Relaxed structures: amorphous Sb50Ge20Te30

A learned potential made each cell by melting and quenching, and DFT then relaxed it at 0 K.

A cell of the glass, with its volume free (20 Ge, 50 Sb and 30 Te atoms), relaxed in r2SCAN+rVV10:
100
Lattice="14.7911 0 0 0 14.7911 0 0 0 14.7911" pbc="T T T"
Sb 1.966 4.842 0.045
Te 14.045 2.696 0.451
Sb 6.936 3.473 0.491
Ge 8.961 10.057 0.482
Sb 3.266 7.316 1.107
Sb 11.419 11.006 1.199
Sb 11.167 1.693 1.277
Te 7.851 7.809 1.3
Sb 8.263 1.091 1.422
Sb 13.082 5.241 1.449
Ge 5.33 11.489 1.371
Te 0.608 8.12 1.676
Sb 4.361 14.01 1.693
Te 7.85 11.889 2.074
Te 14.717 13.94 2.076
Sb 10.429 4.39 2.171
Ge 0.522 1.674 2.606
Te 11.573 7.974 2.665
Sb 1.802 10.797 2.658
Sb 2.779 3.364 2.996
Te 7.027 4.682 3.065
Sb 4.452 9.82 3.237
Te 4.005 6.189 3.64
Ge 9.075 7.3 3.663
Sb 6.127 0.852 3.792
Sb 2.836 13.19 4.017
Ge 0.234 6.928 4.068
Te 10.605 0.207 4.264
Sb 13.335 12.56 4.299
Ge 0.842 4.51 4.492
Te 13.882 2.589 4.663
Sb 10.589 11.018 4.764
Ge 12.671 7.204 4.93
Ge 7.438 2.907 4.958
Ge 3.987 1.983 5.061
Te 7.842 9.667 5.118
Sb 0.098 10.269 5.083
Sb 7.179 13.437 5.311
Sb 2.389 7.667 5.512
Ge 9.756 2.282 5.621
Sb 4.785 11.754 5.587
Sb 11.139 4.706 5.681
Sb 2.034 0.377 6.075
Sb 12.326 9.518 6.45
Sb 10.33 13.247 6.638
Sb 8.397 5.649 6.677
Sb 13.15 14.08 6.757
Sb 5.532 3.188 6.918
Sb 1.89 5.213 6.912
Sb 5.339 6.061 7.119
Ge 1.743 11.222 7.121
Ge 8.012 9.496 7.728
Sb 6.6 0.083 7.776
Te 3.582 13.68 7.89
Sb 9.263 1.368 8.066
Sb 12.598 4.008 8.074
Sb 14.31 6.328 8.311
Ge 14.627 12.414 8.293
Te 9.63 7.562 8.355
Te 5.498 9.665 8.526
Te 1.968 8.953 8.591
Ge 8.607 3.872 8.776
Sb 14.324 1.609 9.01
Te 9.332 11.372 9.091
Te 3.219 2.5 9.353
Te 13.002 10.773 9.548
Ge 5.192 5.88 9.727
Sb 7.094 12.869 10.025
Te 11.973 0.436 10.053
Te 10.76 4.614 10.13
Te 0.911 13.879 10.278
Sb 5.622 1.621 10.617
Ge 3.178 4.769 10.618
Ge 0.747 5.326 10.588
Ge 5.508 8.148 10.736
Sb 0.101 9.159 10.794
Sb 6.98 4.185 10.893
Te 14.401 3.134 11.416
Sb 2.235 11.015 11.377
Te 8.627 0.025 11.478
Te 7.798 7.949 11.947
Sb 11.559 12.06 12.123
Sb 13.524 14.17 12.205
Te 4.737 13.114 12.567
Sb 3.818 8.931 12.686
Sb 8.031 10.657 12.767
Te 11.233 8.007 12.863
Te 0.517 6.621 12.956
Sb 4.24 4.685 13.089
Te 1.961 1.05 13.355
Sb 4.68 1.856 13.38
Te 10.635 2.498 13.367
Sb 12.551 5.499 13.388
Sb 12.977 10.055 13.677
Ge 5.483 10.849 13.686
Te 1.132 11.563 13.944
Sb 8.119 13.751 14.208
Sb 9.325 4.866 14.325
Ge 2.804 13.562 14.323
Sb 10.963 13.502 14.586

A cell of the glass, with its volume free (20 Ge, 50 Sb and 30 Te atoms), relaxed in r2SCAN+rVV10:
100
Lattice="14.8039 0 0 0 14.8039 0 0 0 14.8039" pbc="T T T"
Sb 13.301 0.145 0.031
Ge 12.423 12.426 0.542
Sb 3.443 9.167 0.582
Sb 2.486 6.426 0.693
Te 10.889 8.278 0.809
Ge 14.699 11.379 0.853
Sb 5.26 4.333 0.95
Sb 9.391 5.621 1.112
Ge 11.376 1.682 1.158
Sb 1.486 2.857 1.265
Sb 7.505 10.513 1.333
Te 7.762 3.006 1.445
Sb 1.848 13.159 1.457
Sb 6.236 14.8 1.663
Sb 13.172 7.108 1.847
Sb 5.094 12.081 1.898
Sb 5.882 8.252 1.968
Sb 0.145 0.524 2.375
Te 12.354 3.792 2.406
Te 14.591 9.497 2.794
Te 11.108 12.447 2.822
Ge 10.507 0.234 3.065
Sb 3.928 0.796 3.227
Sb 2.092 7.672 3.309
Sb 9.187 9.598 3.544
Te 4.757 5.253 3.655
Sb 8.138 6.855 4.022
Te 1.751 12.087 4.194
Te 8.044 14.792 4.174
Sb 7.92 2.859 4.408
Te 0.293 5.896 4.473
Ge 13.595 14.006 4.688
Te 10.92 6.418 4.914
Sb 4.255 13.198 4.874
Sb 5.04 2.777 5.024
Te 7.409 11.194 5.051
Te 11.729 1.06 5.253
Te 1.153 2.55 5.315
Sb 11.954 9.525 5.356
Ge 7.072 7.381 6.421
Sb 0.66 0.032 6.537
Ge 1.255 7.15 6.641
Te 12.72 12.193 6.581
Te 3.8 9.814 6.797
Sb 4.488 7.051 6.984
Sb 13.906 3.59 7.054
Ge 7.783 9.623 7.091
Sb 3.75 0.059 7.179
Ge 10.218 9.25 7.381
Sb 6.688 14.581 7.436
Sb 7.336 2.594 7.528
Te 13.835 8.632 7.539
Sb 0.318 11.187 7.718
Sb 10.918 6.664 7.77
Sb 8.263 5.675 8.059
Sb 9.807 13.002 8.3
Te 0.872 5.252 8.499
Sb 14.32 1.344 8.817
Sb 5.869 10.401 8.802
Sb 11.417 0.452 9.045
Sb 5.075 3.886 8.991
Te 3.149 12.823 9.042
Ge 9.468 2.265 9.202
Sb 11.172 10.715 9.354
Sb 2.96 2.004 9.714
Sb 5.038 7.8 9.758
Te 11.067 4.104 9.974
Ge 6.53 14.316 10.091
Te 1.469 8.196 10.394
Sb 8.619 10.09 10.519
Te 14.275 11.929 10.486
Sb 7.554 6.682 10.668
Ge 8.44 12.805 10.703
Te 7.905 1.527 11.182
Sb 4.007 14.521 11.247
Te 12.226 7.771 11.487
Te 14.598 4.035 11.573
Sb 6.152 4.226 11.638
Sb 2.039 10.743 11.568
Sb 11.926 0.896 11.969
Ge 2.329 3.333 11.97
Ge 14.628 6.743 12.043
Te 3.618 5.579 12.217
Ge 13.118 10.137 12.216
Ge 10.351 13.576 12.276
Te 4.73 9.53 12.905
Te 1.205 14.351 12.964
Ge 7.527 12.244 13.086
Te 10.446 4.969 13.323
Ge 11.269 11.488 13.284
Sb 9.026 9.92 13.361
Sb 9.89 2.224 13.714
Sb 0.501 9.654 13.737
Sb 4.941 12.314 13.794
Te 5.018 1.27 13.863
Ge 2.411 1.7 13.862
Te 8.912 13.985 14.495
Sb 13.891 3.775 14.636
Ge 14.744 6.415 14.561
Sb 6.86 6.596 14.664

A cell of the glass, with its volume free (20 Ge, 50 Sb and 30 Te atoms), relaxed in r2SCAN+rVV10:
100
Lattice="14.77 0 0 0 14.77 0 0 0 14.77" pbc="T T T"
Sb 3.077 6.727 0.249
Sb 13.496 7.506 0.539
Sb 1.314 1.836 0.61
Ge 10.074 9.975 0.725
Ge 1.535 10.541 0.714
Te 2.024 13.105 0.886
Sb 4.936 4.726 1.459
Ge 12.213 11.064 1.495
Sb 11.885 2.945 1.564
Sb 13.63 0.682 1.74
Te 5.285 1.001 1.672
Sb 5.755 12.945 1.717
Sb 0.817 5.944 1.899
Te 3.543 9.518 2.159
Sb 14.296 9.612 2.302
Sb 8.019 9.921 2.426
Sb 7.682 3.194 2.594
Sb 9.746 1.171 2.753
Sb 9.542 5.572 2.78
Sb 2.784 3.668 3.219
Te 5.564 6.812 3.268
Sb 8.149 12.666 3.341
Sb 11.881 13.04 3.34
Te 11.646 7.847 3.656
Sb 3.101 0.865 4.06
Sb 13.431 4.965 4.092
Te 14.633 13.151 4.153
Te 3.575 11.427 4.261
Ge 9.662 9.338 4.472
Ge 7.638 5.929 4.602
Sb 14.754 2.464 4.826
Ge 10.925 4.581 4.861
Sb 1.645 7.644 4.892
Te 5.704 0.292 4.994
Ge 10.591 2.148 5.119
Ge 5.761 9.991 5.105
Ge 6.998 3.55 5.193
Sb 3.347 5.284 5.54
Sb 10.87 11.456 5.62
Sb 13.345 10.04 5.873
Te 7.323 11.967 6.031
Ge 12.673 1.382 6.235
Sb 8.304 7.896 6.313
Sb 14.364 6.375 6.433
Ge 1.142 4.173 6.672
Ge 10.366 6.196 6.712
Sb 8.535 2.073 6.81
Sb 2.027 9.821 6.848
Te 2.233 0.618 6.865
Ge 5.141 3.652 6.896
Sb 14.623 12.442 6.872
Sb 4.674 14.016 7.425
Te 4.686 9.036 7.562
Sb 12.269 13.892 7.755
Te 12.603 3.353 7.977
Te 9.09 4.443 8.287
Sb 6.295 5.661 8.377
Ge 12.928 9.242 8.381
Sb 9.297 10.224 8.64
Sb 3.284 6.258 8.812
Sb 5.506 1.604 8.915
Sb 11.799 6.844 8.92
Te 0.627 8.703 9.216
Te 1.551 3.975 9.399
Te 2.718 12.153 9.433
Te 11.782 11.239 9.798
Te 13.952 0.095 9.882
Te 7.195 11.729 9.914
Ge 4.667 10.304 10.059
Sb 11.634 1.76 10.172
Sb 9.419 7.821 10.283
Sb 2.981 1.538 10.389
Te 7.462 0.468 10.744
Ge 8.577 2.892 11.065
Te 6.376 4.595 11.062
Te 3.958 7.316 11.268
Sb 0.912 11.42 11.55
Te 12.38 3.838 11.955
Sb 4.544 13.416 12.134
Sb 11.243 8.897 12.228
Ge 8.606 5.758 12.314
Sb 7.16 9.683 12.31
Te 14.53 7.471 12.658
Sb 0.528 0.837 12.753
Te 3.768 2.7 12.836
Sb 1.765 5.362 12.797
Te 10.846 0.149 13.037
Ge 2.018 13.404 13.039
Sb 2.529 9.563 13.107
Sb 9.544 11.147 13.126
Sb 6.035 0.72 13.568
Ge 10.994 2.624 13.833
Te 8.43 3.265 13.806
Sb 5.014 11.095 13.797
Te 13.154 11.818 13.88
Ge 13.23 14.44 14.044
Te 7.381 7.294 14.175
Sb 10.387 7.426 14.627
Sb 14.605 4.124 14.694
Te 7.961 13.439 14.738

A cell of the glass, with its volume free (20 Ge, 50 Sb and 30 Te atoms), relaxed in r2SCAN+rVV10:
100
Lattice="14.6887 0 0 0 14.6887 0 0 0 14.6887" pbc="T T T"
Ge 0.837 0.247 0.089
Te 7.802 10.105 0.212
Sb 2.696 2.174 0.404
Ge 6.143 4.375 0.352
Te 13.362 7.904 0.372
Sb 12.328 2.859 0.458
Te 8.284 5.942 0.514
Te 10.728 13.522 0.713
Sb 3.689 11.599 0.762
Sb 4.073 5.932 0.874
Sb 11.999 10.314 1.056
Ge 1.179 10.868 1.494
Te 14.523 4.205 1.673
Te 6.319 0.225 1.811
Sb 1.051 8.214 1.984
Sb 5.637 9.606 2.008
Sb 14.09 14.26 2.291
Sb 9.174 3.379 2.488
Sb 6.271 2.925 2.687
Te 10.131 8.686 2.804
Sb 3.812 13.687 2.807
Sb 3.045 2.085 3.493
Sb 12.097 6.711 3.471
Te 10.314 1.067 3.63
Sb 6.847 6.802 3.673
Te 8.904 12.077 3.67
Sb 0.906 12.271 3.764
Sb 2.615 4.926 3.87
Ge 0.409 1.418 3.962
Sb 13.428 3.471 4.25
Ge 14.218 8.189 4.191
Ge 6.665 10.767 4.191
Te 3.277 9.218 4.473
Sb 8.097 14.529 4.848
Te 8.807 5.032 4.934
Sb 13.463 10.675 5.015
Sb 5.237 12.812 5.158
Sb 4.907 5.512 5.502
Ge 0.719 4.559 5.738
Sb 6.435 2.906 5.791
Sb 10.117 9.35 5.813
Sb 7.257 8.697 5.879
Te 4.03 1.424 6.136
Ge 0.424 6.968 6.194
Sb 11.255 6.756 6.282
Te 0.601 0.325 6.363
Sb 2.973 11.561 6.364
Sb 12.396 14.68 6.721
Sb 2.977 7.626 6.8
Te 11.44 2.663 6.921
Te 9.469 13.743 7.409
Sb 0.071 10.291 7.544
Ge 7.048 6.1 7.786
Sb 1.495 2.995 7.852
Sb 13.414 7.771 8.056
Sb 6.101 13.914 8.195
Sb 7.006 11.157 8.251
Sb 4.4 9.968 8.4
Te 5.997 3.651 8.628
Sb 9.197 1.592 8.67
Te 3.393 13.519 8.818
Te 10.403 9.801 8.86
Te 9.397 5.403 9.118
Ge 13.17 0.765 9.232
Sb 13.708 3.37 9.36
Te 2.487 5.438 9.416
Sb 12.856 11.761 9.439
Te 5.881 7.529 9.796
Ge 3.134 11.325 10.435
Ge 0.172 6.301 10.545
Te 0.076 13.773 10.485
Te 1.428 8.755 10.618
Sb 10.438 7.621 10.661
Te 7.131 0.152 10.769
Te 11.027 1.06 10.818
Ge 7.42 10.853 10.883
Sb 2.816 1.489 11.102
Sb 7.432 4.688 11.228
Ge 11.025 13.058 11.247
Sb 4.081 4.056 11.352
Sb 13.33 9.759 11.585
Sb 7.818 8.307 11.753
Ge 8.617 12.827 11.787
Sb 0.333 2.815 11.918
Te 5.149 11.243 12.136
Te 11.881 4.684 13.02
Ge 6.403 2.71 13.098
Te 10.742 10.107 13.145
Ge 9.302 4.417 13.25
Sb 1.933 12.996 13.233
Sb 0.595 5.841 13.279
Ge 12.327 13.601 13.309
Sb 4.543 0.711 13.444
Sb 2.048 8.494 13.405
Ge 13.597 1.117 13.486
Te 4.756 7.743 13.534
Ge 2.783 4.489 13.691
Sb 14.174 11.567 13.795
Te 8.765 1.93 14.109
Sb 8.102 12.892 14.457

A cell of the glass, with its volume free (20 Ge, 50 Sb and 30 Te atoms), relaxed in r2SCAN+rVV10:
100
Lattice="14.8297 0 0 0 14.8297 0 0 0 14.8297" pbc="T T T"
Ge 13.814 4.425 0.347
Sb 6.839 12.692 0.299
Ge 13.281 2.026 0.448
Sb 13.368 8.078 0.382
Sb 0.683 0.694 1.117
Sb 11.26 11.69 1.223
Te 10.792 8.913 1.314
Sb 9.089 0.575 1.533
Ge 2.405 11.357 1.506
Sb 3.703 8.991 1.737
Ge 2.049 4.346 2.025
Te 14.648 11.532 2.011
Sb 5.505 6.199 2.062
Te 7.706 9.1 2.192
Te 4.528 3.561 2.339
Te 11.722 1.299 2.418
Te 3.614 13.544 2.377
Sb 8.767 12.625 2.467
Sb 1.266 6.799 2.805
Sb 13.632 5.214 2.961
Te 8.344 6.036 3.186
Sb 5.565 10.445 3.477
Sb 0.428 2.919 3.704
Te 8.014 3.334 4.007
Sb 12.554 8.044 4.225
Te 6.274 14.736 4.371
Sb 12.052 10.899 4.55
Sb 14.328 13.984 4.565
Sb 4.94 6.462 4.879
Ge 4.378 12.847 4.9
Te 1.597 10.171 5.014
Ge 2.231 6.317 5.25
Te 2.182 14.697 5.299
Sb 4.244 2.499 5.53
Sb 10.124 6.968 5.474
Te 10.203 14.579 5.576
Sb 6.368 8.819 5.718
Te 11.105 4.35 5.911
Sb 1.73 3.868 6.136
Sb 6.446 4.298 6.218
Te 13.526 1.188 6.333
Sb 14.353 11.671 6.341
Ge 7.729 14.419 6.479
Sb 10.09 10.36 6.593
Ge 13.543 7.652 6.702
Sb 1.374 8.175 7.039
Sb 11.481 12.782 7.343
Sb 13.402 5.054 7.46
Te 7.404 12.108 7.531
Sb 4.498 9.323 7.886
Sb 1.459 0.459 8.012
Ge 11.819 8.921 8.036
Te 7.719 1.667 8.132
Sb 10.6 1.751 8.051
Te 4.253 1.307 8.181
Sb 4.542 12.209 8.21
Ge 8.119 6.866 8.305
Te 1.499 12.507 8.851
Te 4.61 5.836 8.959
Ge 10.305 7.51 9.362
Ge 12.035 5.791 9.628
Te 12.833 10.603 9.76
Sb 6.257 8.224 9.937
Te 10.616 14.199 9.86
Te 0.95 5.22 10.315
Sb 2.01 9.327 10.335
Sb 10.709 3.602 10.428
Sb 8.207 5.094 10.385
Sb 13.47 14.24 10.395
Sb 5.661 3.674 10.513
Ge 4.961 12.01 10.91
Te 13.586 2.141 11.219
Ge 14.285 8.939 11.212
Te 7.409 11.14 11.174
Ge 13.719 6.48 11.314
Sb 4.713 14.678 11.328
Te 1.855 14.487 11.361
Sb 2.913 6.856 11.529
Te 10.154 8.293 11.882
Sb 7.819 1.281 12.161
Ge 3.481 10.492 12.288
Ge 10.046 2.594 12.84
Sb 8.141 6.51 12.916
Ge 12.786 13.64 12.99
Te 5.126 4.64 13.133
Sb 11.193 11.501 13.123
Ge 12.135 1.222 13.272
Sb 13.88 10.241 13.452
Sb 2.124 1.589 13.623
Sb 12.302 5.967 13.551
Sb 9.012 14.041 13.797
Sb 4.976 8.9 13.904
Te 2.308 12.365 13.874
Te 1.524 7.555 13.994
Sb 7.554 10.155 13.958
Sb 4.605 0.226 14.201
Sb 1.487 4.589 14.232
Sb 6.465 2.432 14.427
Te 9.413 4.463 14.606
Ge 14.686 13.273 14.732

A cell of the glass, with its volume free (20 Ge, 50 Sb and 30 Te atoms), relaxed in r2SCAN+rVV10:
100
Lattice="14.6757 0 0 0 14.6757 0 0 0 14.6757" pbc="T T T"
Sb 2.808 4.405 0.03
Ge 12.676 12.337 0.384
Sb 12.298 1.41 0.45
Ge 0.278 4.93 0.804
Te 14.21 7.513 0.933
Sb 4.897 11.077 1
Ge 8.53 2.661 1.075
Sb 3.449 13.668 1.14
Sb 6.19 0.182 1.24
Sb 10.504 4.747 1.239
Ge 8.879 6.919 1.192
Sb 8.09 10.4 1.424
Te 10.406 13.216 1.465
Sb 1.358 1.376 1.85
Sb 6.498 8.01 1.803
Sb 0.109 12.018 2.095
Sb 1.979 8.68 2.301
Te 3.489 6.365 2.512
Sb 10.452 8.697 2.461
Sb 14.159 3.723 2.996
Sb 13.683 14.453 3.254
Ge 3.142 2.766 3.362
Sb 11.865 5.97 3.437
Ge 5.063 1.163 3.489
Sb 7.481 4.451 3.647
Sb 12.805 10.468 3.628
Sb 7.02 12.029 3.638
Sb 4.672 10.245 3.806
Sb 11.076 2.3 4.212
Sb 11.332 12.879 4.157
Sb 1.549 5.036 4.486
Sb 2.653 12.195 4.504
Ge 6.707 8.027 4.68
Te 8.837 0.468 4.842
Ge 9.208 8.577 4.806
Ge 6.827 2.18 4.9
Te 0.394 7.627 5.009
Sb 9.911 4.732 5.261
Sb 5.456 5.739 5.296
Te 8.833 11.104 5.534
Sb 2.269 1.304 5.631
Sb 4.499 14.123 5.576
Sb 14.504 14.36 6.025
Ge 2.903 8.351 6.141
Ge 0.044 3.832 6.542
Sb 13.312 9.917 6.467
Sb 12.683 1.844 6.668
Te 11.003 8.157 6.705
Te 1.912 10.822 6.882
Te 6.318 8.983 7.276
Sb 6.195 2.807 7.494
Te 12.071 12.29 7.527
Sb 2.376 3.253 7.712
Sb 9.988 0.202 7.816
Sb 6.895 6.257 7.777
Ge 11.431 4.732 7.993
Te 13.927 5.882 7.989
Te 7.333 13.429 8.262
Te 8.847 2.794 8.424
Te 2.502 7.204 8.624
Ge 5.849 0.781 9.298
Te 3.519 14.163 9.294
Ge 4.821 6.404 9.466
Te 13.574 8.94 9.645
Sb 4.569 11.471 9.603
Te 13.919 1.074 9.773
Te 10.317 6.257 9.878
Sb 12.181 3.316 10.249
Te 9.404 10.212 10.158
Sb 1.831 2.175 10.313
Sb 1.935 10.237 10.323
Sb 12.539 11.529 10.309
Te 0.521 12.714 10.283
Ge 8.653 12.685 10.471
Te 10.663 14.313 10.646
Sb 14.49 4.968 10.768
Te 4.316 4.222 10.899
Te 5.914 8.284 11.069
Sb 7.512 4.306 11.469
Sb 7.255 1.425 11.582
Ge 13.057 7.185 11.706
Ge 10.259 4.308 11.961
Sb 4.986 11.595 12.433
Sb 2.401 6.228 12.486
Te 7.451 12.976 12.791
Te 3.354 13.911 12.956
Ge 0.37 7.958 13.112
Sb 9.403 10.246 13.117
Sb 1.288 10.499 13.2
Te 9.176 7.39 13.255
Te 13.494 14.188 13.383
Te 9.904 1.704 13.619
Sb 13.626 3.602 13.59
Ge 11.537 5.829 13.597
Sb 4.79 7.45 13.572
Sb 5.189 1.843 13.656
Sb 1.421 2.097 13.653
Te 12.195 10.128 13.657
Te 6.84 4.268 14.3
Ge 3.19 9.308 14.631
